Relaxed structures from a DFT study of anatase TiO2 with 2 Er for Ti and 1 O vacancy in 12 formula units; lowest arrangement found, stress-free

They can include metastable forms, forms that only their symmetry keeps from distorting, and reference structures, such as a clean host or a free molecule. Many lattices were held, and may come from another functional. Learned potentials proposed many of the starting structures, and made any amorphous part.

A crystal, started in the anatase structure (2 Er, 23 O and 10 Ti atoms), loosely relaxed in PBEsol with the lattice free:
35
Lattice="7.1286 -0.0281 -0.7312 1.2996 5.1285 4.6725 1.3424 -5.686 5.3175" pbc="T T T"
Ti 0.429 -0.116 0.404
O 2.38 0.152 1.142
O 6.633 -0.009 1.361
Ti 6.861 1.834 1.8
Ti 3.187 1.722 1.903
Ti 6.874 -1.89 2.18
Er 2.968 -1.674 2.243
O 5.031 2.069 2.412
O 5.102 -1.788 2.682
O 1.603 2.158 2.908
O 3.537 0.631 3.509
O 1.339 -1.061 3.695
O 6.901 1.338 3.736
O 6.968 -2.603 3.98
Ti 5.132 1.425 4.235
O 3.282 -2.571 4.259
Ti 5.159 -2.321 4.6
O 5.049 3.369 4.687
Er 1.911 1.221 4.941
O 5.386 -0.46 5.05
O 5.368 -4.163 5.343
Ti 1.682 -2.157 5.275
O 2.083 3.282 5.779
O 1.773 -3.93 5.946
O 4.122 1.397 6.063
O 2.431 -0.606 6.214
O 7.82 -2.096 6.308
O 8.187 1.375 6.325
O 4.51 -2.197 6.501
Ti 4.466 -0.343 6.751
Ti 8.079 -0.38 6.974
O 6.267 -0.189 7.535
O 8.676 -0.775 8.593
O 4.186 -0.607 8.715
Ti 5.968 -0.634 9.386

A crystal, started in the anatase structure (Er2Ti10O23), loosely relaxed in PBEsol with the lattice free:
{"group": "P-1", "cell": {"a": 7.482, "b": 7.767, "c": 8.281, "alpha": 83.01, "beta": 65.58, "gamma": 69.51}, "sites": [["Er", "2i", 0.2742, 0.6989, 0.0229], ["O", "1h", 0.5, 0.5, 0.5], ["O", "2i", 0.0659, 0.186, 0.9153], ["O", "2i", 0.0865, 0.8832, 0.2632], ["O", "2i", 0.1077, 0.5102, 0.5756], ["O", "2i", 0.1619, 0.212, 0.1978], ["O", "2i", 0.2058, 0.8476, 0.5123], ["O", "2i", 0.2268, 0.4964, 0.8677], ["O", "2i", 0.2709, 0.1514, 0.4571], ["O", "2i", 0.2875, 0.8122, 0.7687], ["O", "2i", 0.3608, 0.4554, 0.1758], ["O", "2i", 0.4211, 0.1195, 0.7146], ["O", "2i", 0.4552, 0.8411, 0.0711], ["Ti", "2i", 0.1829, 0.3701, 0.3548], ["Ti", "2i", 0.1986, 0.047, 0.693], ["Ti", "2i", 0.247, 0.6386, 0.6449], ["Ti", "2i", 0.271, 0.2566, 0.9308], ["Ti", "2i", 0.2825, 0.9663, 0.2934]]}

A crystal, started in the anatase structure (2 Er, 23 O and 10 Ti atoms), relaxed in PBEsol with the lattice free:
35
Lattice="7.5632 -0.0189 -0.0194 1.8645 5.8404 5.016 1.8931 -5.8041 4.9626" pbc="T T T"
Ti 3.748 0.177 0.182
O 7.458 -0.011 2.128
O 3.818 0.075 2.086
Ti 3.755 -1.888 2.428
Ti 3.73 2.019 2.448
Ti 7.484 -1.922 2.65
Ti 7.498 1.736 2.59
O 5.637 -1.973 2.911
O 1.867 1.918 2.888
O 5.679 2.14 2.861
O 1.879 -1.788 2.973
O 3.875 2.049 4.415
O 3.772 -1.791 4.476
O 7.537 -1.786 4.538
O 7.452 1.965 4.512
O 7.631 -5.516 4.822
Ti 1.923 -1.793 4.931
Ti 5.609 -1.726 5.005
Ti 5.637 2.147 4.977
Er 9.478 1.778 5.114
Ti 9.44 5.584 5.151
O 5.63 0.086 5.303
O 5.622 -3.815 5.367
O 5.686 4.004 5.472
O 9.423 3.872 5.658
O 9.479 -3.337 5.839
O 9.461 -0.297 5.984
O 5.6 -1.964 6.885
O 5.502 2.136 6.959
O 9.529 1.997 7.389
Er 5.617 0.072 7.56
Ti 9.435 0.282 7.904
O 3.597 -0.384 8.222
O 7.662 -0.11 8.205
O 5.563 0.186 9.82

A crystal, started in the anatase structure (2 Er, 23 O and 10 Ti atoms), relaxed in r2SCAN+rVV10 with the lattice free:
35
Lattice="7.5749 -0.0198 -0.0219 1.8649 5.7923 5.0046 1.8952 -5.7817 4.9802" pbc="T T T"
Ti 7.589 -0.21 0.152
Ti 3.76 0.158 0.176
O 3.829 0.082 2.097
O 7.455 -0.003 2.159
Ti 3.764 -1.868 2.442
Ti 3.737 2.023 2.443
Ti 7.515 1.745 2.582
Ti 7.494 -1.916 2.651
O 5.645 -1.972 2.915
O 1.859 1.956 2.874
O 5.703 2.193 2.856
O 1.875 -1.76 2.986
O 3.88 2.003 4.403
O 3.774 -1.821 4.485
O 7.544 -1.811 4.548
O 7.464 1.906 4.518
O 7.631 -5.506 4.839
Ti 1.919 -1.843 4.932
Ti 5.616 -1.75 5.008
Ti 5.646 2.103 4.963
Er 9.495 1.748 5.109
O 5.63 0.075 5.298
O 5.636 -3.799 5.383
O 5.703 3.971 5.465
O 9.435 3.855 5.656
O 9.487 -3.442 5.77
O 9.48 -0.351 5.994
O 5.6 -1.953 6.896
O 5.48 2.118 6.953
O 9.553 1.958 7.381
Er 5.619 0.071 7.571
Ti 9.449 0.244 7.902
O 3.603 -0.391 8.246
O 7.669 -0.125 8.203
O 5.578 0.158 9.838

A crystal, started in the anatase structure (2 Er, 23 O and 10 Ti atoms), relaxed in LDA with the lattice free:
35
Lattice="7.5138 -0.0219 -0.0261 1.8451 5.7189 4.9588 1.8787 -5.7135 4.939" pbc="T T T"
Ti 7.532 -0.156 0.157
Ti 3.734 0.14 0.163
O 3.784 0.08 2.079
O 7.392 -0.004 2.156
Ti 3.732 -1.837 2.426
Ti 3.713 1.998 2.42
Ti 7.431 -1.892 2.615
Ti 7.458 1.732 2.558
O 1.834 1.951 2.848
O 5.651 2.178 2.826
O 5.593 -1.948 2.893
O 1.854 -1.743 2.965
O 3.844 1.947 4.356
O 3.74 -1.805 4.451
O 7.484 -1.802 4.513
O 7.403 1.887 4.474
O 3.694 -5.546 4.789
O 7.561 -5.446 4.795
Ti 1.896 -1.847 4.882
Ti 5.597 2.054 4.919
Ti 5.574 -1.752 4.963
Er 9.414 1.729 5.062
O 5.607 -3.744 5.333
O 5.599 0.078 5.257
O 5.654 3.92 5.413
O 9.37 3.822 5.603
O 9.405 -3.471 5.678
O 9.401 -0.365 5.942
O 5.534 -1.927 6.841
O 5.414 2.093 6.886
O 9.455 1.927 7.303
Er 5.57 0.072 7.506
Ti 9.368 0.224 7.821
O 7.6 -0.153 8.127
O 3.579 -0.371 8.186
